Relaxed structures from a DFT study of Cu (Fm-3m); under a constant hydrostatic pressure of 8 GPa, in tension along [100]

They can include metastable forms, forms that only their symmetry keeps from distorting, and reference structures, such as a clean host or a free molecule. Many lattices were held, and may come from another functional.

The crystal (Cu), relaxed in r2SCAN with its tensile strain held at 1% and its other strains free, under a hydrostatic pressure of 8 GPa:
{"group": "I4/mmm", "cell": {"a": 2.48, "c": 3.557}, "sites": [["Cu", "2a", 0, 0, 0]]}

The crystal (Cu), relaxed in r2SCAN with its tensile strain held at 2.5% and its other strains free, under a hydrostatic pressure of 8 GPa:
{"group": "I4/mmm", "cell": {"a": 2.465, "c": 3.609}, "sites": [["Cu", "2a", 0, 0, 0]]}

The crystal (Cu), relaxed in r2SCAN with its tensile strain held at 5% and its other strains free, under a hydrostatic pressure of 8 GPa:
{"group": "I4/mmm", "cell": {"a": 2.443, "c": 3.697}, "sites": [["Cu", "2a", 0, 0, 0]]}

The crystal (Cu), relaxed in r2SCAN with its tensile strain held at 7.5% and its other strains free, under a hydrostatic pressure of 8 GPa:
{"group": "I4/mmm", "cell": {"a": 2.424, "c": 3.785}, "sites": [["Cu", "2a", 0, 0, 0]]}

The crystal (Cu), relaxed in r2SCAN with its tensile strain held at 10% and its other strains free, under a hydrostatic pressure of 8 GPa:
{"group": "I4/mmm", "cell": {"a": 2.406, "c": 3.874}, "sites": [["Cu", "2a", 0, 0, 0]]}

The crystal (Cu), relaxed in r2SCAN with its tensile strain held at 12.5% and its other strains free, under a hydrostatic pressure of 8 GPa:
{"group": "I4/mmm", "cell": {"a": 2.392, "c": 3.962}, "sites": [["Cu", "2a", 0, 0, 0]]}

The crystal (Cu), relaxed in r2SCAN with its tensile strain held at 15% and its other strains free, under a hydrostatic pressure of 8 GPa:
{"group": "I4/mmm", "cell": {"a": 2.38, "c": 4.05}, "sites": [["Cu", "2a", 0, 0, 0]]}

The crystal (Cu), relaxed in r2SCAN with its tensile strain held at 17.5% and its other strains free, under a hydrostatic pressure of 8 GPa:
{"group": "I4/mmm", "cell": {"a": 2.369, "c": 4.138}, "sites": [["Cu", "2a", 0, 0, 0]]}

The crystal (Cu), relaxed in r2SCAN with its tensile strain held at 20% and its other strains free, under a hydrostatic pressure of 8 GPa:
{"group": "I4/mmm", "cell": {"a": 2.36, "c": 4.226}, "sites": [["Cu", "2a", 0, 0, 0]]}

The crystal (Cu), relaxed in r2SCAN with its tensile strain held at 22.5% and its other strains free, under a hydrostatic pressure of 8 GPa:
{"group": "I4/mmm", "cell": {"a": 2.351, "c": 4.314}, "sites": [["Cu", "2a", 0, 0, 0]]}

The crystal (Cu), relaxed in r2SCAN with its tensile strain held at 25% and its other strains free, under a hydrostatic pressure of 8 GPa:
{"group": "I4/mmm", "cell": {"a": 2.345, "c": 4.402}, "sites": [["Cu", "2a", 0, 0, 0]]}

The crystal (Cu), relaxed in r2SCAN with its tensile strain held at 27.5% and its other strains free, under a hydrostatic pressure of 8 GPa:
{"group": "I4/mmm", "cell": {"a": 2.337, "c": 4.49}, "sites": [["Cu", "2a", 0, 0, 0]]}

The crystal (Cu), relaxed in r2SCAN with its tensile strain held at 30% and its other strains free, under a hydrostatic pressure of 8 GPa:
{"group": "I4/mmm", "cell": {"a": 2.333, "c": 4.578}, "sites": [["Cu", "2a", 0, 0, 0]]}

The crystal (Cu), relaxed in r2SCAN with its tensile strain held at 32.5% and its other strains free, under a hydrostatic pressure of 8 GPa:
{"group": "I4/mmm", "cell": {"a": 2.327, "c": 4.666}, "sites": [["Cu", "2a", 0, 0, 0]]}

The crystal (Cu), relaxed in r2SCAN with its tensile strain held at 35% and its other strains free, under a hydrostatic pressure of 8 GPa:
{"group": "I4/mmm", "cell": {"a": 2.324, "c": 4.754}, "sites": [["Cu", "2a", 0, 0, 0]]}

The crystal (Cu), relaxed in r2SCAN with its tensile strain held at 37.5% and its other strains free, under a hydrostatic pressure of 8 GPa:
{"group": "I4/mmm", "cell": {"a": 2.32, "c": 4.842}, "sites": [["Cu", "2a", 0, 0, 0]]}

The crystal (Cu), relaxed in r2SCAN with its tensile strain held at 42.5% and its other strains free, under a hydrostatic pressure of 8 GPa:
{"group": "I4/mmm", "cell": {"a": 2.313, "c": 5.018}, "sites": [["Cu", "2a", 0, 0, 0]]}

The crystal (Cu), relaxed in r2SCAN with its tensile strain held at 45% and its other strains free, under a hydrostatic pressure of 8 GPa:
{"group": "I4/mmm", "cell": {"a": 2.31, "c": 5.106}, "sites": [["Cu", "2a", 0, 0, 0]]}

The crystal (Cu), relaxed in r2SCAN with its tensile strain held at 47.5% and its other strains free, under a hydrostatic pressure of 8 GPa:
{"group": "I4/mmm", "cell": {"a": 2.307, "c": 5.194}, "sites": [["Cu", "2a", 0, 0, 0]]}

The crystal (Cu), relaxed in r2SCAN with its tensile strain held at 40% and its other strains free, under a hydrostatic pressure of 8 GPa:
{"group": "I4/mmm", "cell": {"a": 2.317, "c": 4.93}, "sites": [["Cu", "2a", 0, 0, 0]]}

The crystal (Cu), relaxed in PBEsol with its tensile strain held at 1% and its other strains free, under a hydrostatic pressure of 8 GPa:
{"group": "I4/mmm", "cell": {"a": 2.474, "c": 3.548}, "sites": [["Cu", "2a", 0, 0, 0]]}

The crystal (Cu), relaxed in PBEsol with its tensile strain held at 2.5% and its other strains free, under a hydrostatic pressure of 8 GPa:
{"group": "I4/mmm", "cell": {"a": 2.459, "c": 3.6}, "sites": [["Cu", "2a", 0, 0, 0]]}

The crystal (Cu), relaxed in PBEsol with its tensile strain held at 5% and its other strains free, under a hydrostatic pressure of 8 GPa:
{"group": "I4/mmm", "cell": {"a": 2.437, "c": 3.688}, "sites": [["Cu", "2a", 0, 0, 0]]}

The crystal (Cu), relaxed in PBEsol with its tensile strain held at 7.5% and its other strains free, under a hydrostatic pressure of 8 GPa:
{"group": "I4/mmm", "cell": {"a": 2.418, "c": 3.776}, "sites": [["Cu", "2a", 0, 0, 0]]}

The crystal (Cu), relaxed in PBEsol with its tensile strain held at 10% and its other strains free, under a hydrostatic pressure of 8 GPa:
{"group": "I4/mmm", "cell": {"a": 2.401, "c": 3.864}, "sites": [["Cu", "2a", 0, 0, 0]]}

The crystal (Cu), relaxed in PBEsol with its tensile strain held at 12.5% and its other strains free, under a hydrostatic pressure of 8 GPa:
{"group": "I4/mmm", "cell": {"a": 2.387, "c": 3.951}, "sites": [["Cu", "2a", 0, 0, 0]]}

The crystal (Cu), relaxed in PBEsol with its tensile strain held at 15% and its other strains free, under a hydrostatic pressure of 8 GPa:
{"group": "I4/mmm", "cell": {"a": 2.375, "c": 4.039}, "sites": [["Cu", "2a", 0, 0, 0]]}

The crystal (Cu), relaxed in PBEsol with its tensile strain held at 17.5% and its other strains free, under a hydrostatic pressure of 8 GPa:
{"group": "I4/mmm", "cell": {"a": 2.364, "c": 4.127}, "sites": [["Cu", "2a", 0, 0, 0]]}

The crystal (Cu), relaxed in PBEsol with its tensile strain held at 20% and its other strains free, under a hydrostatic pressure of 8 GPa:
{"group": "I4/mmm", "cell": {"a": 2.355, "c": 4.215}, "sites": [["Cu", "2a", 0, 0, 0]]}

The crystal (Cu), relaxed in PBEsol with its tensile strain held at 22.5% and its other strains free, under a hydrostatic pressure of 8 GPa:
{"group": "I4/mmm", "cell": {"a": 2.347, "c": 4.303}, "sites": [["Cu", "2a", 0, 0, 0]]}

The crystal (Cu), relaxed in PBEsol with its tensile strain held at 25% and its other strains free, under a hydrostatic pressure of 8 GPa:
{"group": "I4/mmm", "cell": {"a": 2.34, "c": 4.391}, "sites": [["Cu", "2a", 0, 0, 0]]}

The crystal (Cu), relaxed in PBEsol with its tensile strain held at 27.5% and its other strains free, under a hydrostatic pressure of 8 GPa:
{"group": "I4/mmm", "cell": {"a": 2.333, "c": 4.478}, "sites": [["Cu", "2a", 0, 0, 0]]}

The crystal (Cu), relaxed in PBEsol with its tensile strain held at 30% and its other strains free, under a hydrostatic pressure of 8 GPa:
{"group": "I4/mmm", "cell": {"a": 2.328, "c": 4.566}, "sites": [["Cu", "2a", 0, 0, 0]]}

The crystal (Cu), relaxed in PBEsol with its tensile strain held at 32.5% and its other strains free, under a hydrostatic pressure of 8 GPa:
{"group": "I4/mmm", "cell": {"a": 2.323, "c": 4.654}, "sites": [["Cu", "2a", 0, 0, 0]]}

The crystal (Cu), relaxed in PBEsol with its tensile strain held at 35% and its other strains free, under a hydrostatic pressure of 8 GPa:
{"group": "I4/mmm", "cell": {"a": 2.319, "c": 4.742}, "sites": [["Cu", "2a", 0, 0, 0]]}

The crystal (Cu), relaxed in PBEsol with its tensile strain held at 37.5% and its other strains free, under a hydrostatic pressure of 8 GPa:
{"group": "I4/mmm", "cell": {"a": 2.314, "c": 4.83}, "sites": [["Cu", "2a", 0, 0, 0]]}

The crystal (Cu), relaxed in PBEsol with its tensile strain held at 42.5% and its other strains free, under a hydrostatic pressure of 8 GPa:
{"group": "I4/mmm", "cell": {"a": 2.307, "c": 5.005}, "sites": [["Cu", "2a", 0, 0, 0]]}

The crystal (Cu), relaxed in PBEsol with its tensile strain held at 45% and its other strains free, under a hydrostatic pressure of 8 GPa:
{"group": "I4/mmm", "cell": {"a": 2.306, "c": 5.093}, "sites": [["Cu", "2a", 0, 0, 0]]}

The crystal (Cu), relaxed in PBEsol with its tensile strain held at 47.5% and its other strains free, under a hydrostatic pressure of 8 GPa:
{"group": "I4/mmm", "cell": {"a": 2.302, "c": 5.181}, "sites": [["Cu", "2a", 0, 0, 0]]}

The crystal (Cu), relaxed in PBEsol with its tensile strain held at 40% and its other strains free, under a hydrostatic pressure of 8 GPa:
{"group": "I4/mmm", "cell": {"a": 2.311, "c": 4.917}, "sites": [["Cu", "2a", 0, 0, 0]]}

The crystal (Cu), relaxed in RPBE with its tensile strain held at 1% and its other strains free, under a hydrostatic pressure of 8 GPa:
{"group": "I4/mmm", "cell": {"a": 2.538, "c": 3.641}, "sites": [["Cu", "2a", 0, 0, 0]]}

The crystal (Cu), relaxed in RPBE with its tensile strain held at 2.5% and its other strains free, under a hydrostatic pressure of 8 GPa:
{"group": "I4/mmm", "cell": {"a": 2.524, "c": 3.695}, "sites": [["Cu", "2a", 0, 0, 0]]}

The crystal (Cu), relaxed in RPBE with its tensile strain held at 5% and its other strains free, under a hydrostatic pressure of 8 GPa:
{"group": "I4/mmm", "cell": {"a": 2.502, "c": 3.785}, "sites": [["Cu", "2a", 0, 0, 0]]}

The crystal (Cu), relaxed in RPBE with its tensile strain held at 7.5% and its other strains free, under a hydrostatic pressure of 8 GPa:
{"group": "I4/mmm", "cell": {"a": 2.482, "c": 3.875}, "sites": [["Cu", "2a", 0, 0, 0]]}

The crystal (Cu), relaxed in RPBE with its tensile strain held at 10% and its other strains free, under a hydrostatic pressure of 8 GPa:
{"group": "I4/mmm", "cell": {"a": 2.466, "c": 3.965}, "sites": [["Cu", "2a", 0, 0, 0]]}

The crystal (Cu), relaxed in RPBE with its tensile strain held at 12.5% and its other strains free, under a hydrostatic pressure of 8 GPa:
{"group": "I4/mmm", "cell": {"a": 2.451, "c": 4.055}, "sites": [["Cu", "2a", 0, 0, 0]]}

The crystal (Cu), relaxed in RPBE with its tensile strain held at 15% and its other strains free, under a hydrostatic pressure of 8 GPa:
{"group": "I4/mmm", "cell": {"a": 2.438, "c": 4.145}, "sites": [["Cu", "2a", 0, 0, 0]]}

The crystal (Cu), relaxed in RPBE with its tensile strain held at 17.5% and its other strains free, under a hydrostatic pressure of 8 GPa:
{"group": "I4/mmm", "cell": {"a": 2.428, "c": 4.236}, "sites": [["Cu", "2a", 0, 0, 0]]}

The crystal (Cu), relaxed in RPBE with its tensile strain held at 20% and its other strains free, under a hydrostatic pressure of 8 GPa:
{"group": "I4/mmm", "cell": {"a": 2.419, "c": 4.326}, "sites": [["Cu", "2a", 0, 0, 0]]}

The crystal (Cu), relaxed in RPBE with its tensile strain held at 22.5% and its other strains free, under a hydrostatic pressure of 8 GPa:
{"group": "I4/mmm", "cell": {"a": 2.411, "c": 4.416}, "sites": [["Cu", "2a", 0, 0, 0]]}

The crystal (Cu), relaxed in RPBE with its tensile strain held at 25% and its other strains free, under a hydrostatic pressure of 8 GPa:
{"group": "I4/mmm", "cell": {"a": 2.403, "c": 4.506}, "sites": [["Cu", "2a", 0, 0, 0]]}

The crystal (Cu), relaxed in RPBE with its tensile strain held at 27.5% and its other strains free, under a hydrostatic pressure of 8 GPa:
{"group": "I4/mmm", "cell": {"a": 2.397, "c": 4.596}, "sites": [["Cu", "2a", 0, 0, 0]]}

The crystal (Cu), relaxed in RPBE with its tensile strain held at 30% and its other strains free, under a hydrostatic pressure of 8 GPa:
{"group": "I4/mmm", "cell": {"a": 2.392, "c": 4.686}, "sites": [["Cu", "2a", 0, 0, 0]]}

The crystal (Cu), relaxed in RPBE with its tensile strain held at 32.5% and its other strains free, under a hydrostatic pressure of 8 GPa:
{"group": "I4/mmm", "cell": {"a": 2.387, "c": 4.776}, "sites": [["Cu", "2a", 0, 0, 0]]}

The crystal (Cu), relaxed in RPBE with its tensile strain held at 35% and its other strains free, under a hydrostatic pressure of 8 GPa:
{"group": "I4/mmm", "cell": {"a": 2.383, "c": 4.866}, "sites": [["Cu", "2a", 0, 0, 0]]}

The crystal (Cu), relaxed in RPBE with its tensile strain held at 37.5% and its other strains free, under a hydrostatic pressure of 8 GPa:
{"group": "I4/mmm", "cell": {"a": 2.379, "c": 4.957}, "sites": [["Cu", "2a", 0, 0, 0]]}

The crystal (Cu), relaxed in RPBE with its tensile strain held at 42.5% and its other strains free, under a hydrostatic pressure of 8 GPa:
{"group": "I4/mmm", "cell": {"a": 2.372, "c": 5.137}, "sites": [["Cu", "2a", 0, 0, 0]]}

The crystal (Cu), relaxed in RPBE with its tensile strain held at 45% and its other strains free, under a hydrostatic pressure of 8 GPa:
{"group": "I4/mmm", "cell": {"a": 2.369, "c": 5.227}, "sites": [["Cu", "2a", 0, 0, 0]]}

The crystal (Cu), relaxed in RPBE with its tensile strain held at 47.5% and its other strains free, under a hydrostatic pressure of 8 GPa:
{"group": "I4/mmm", "cell": {"a": 2.365, "c": 5.317}, "sites": [["Cu", "2a", 0, 0, 0]]}

The crystal (Cu), relaxed in RPBE with its tensile strain held at 40% and its other strains free, under a hydrostatic pressure of 8 GPa:
{"group": "I4/mmm", "cell": {"a": 2.375, "c": 5.047}, "sites": [["Cu", "2a", 0, 0, 0]]}
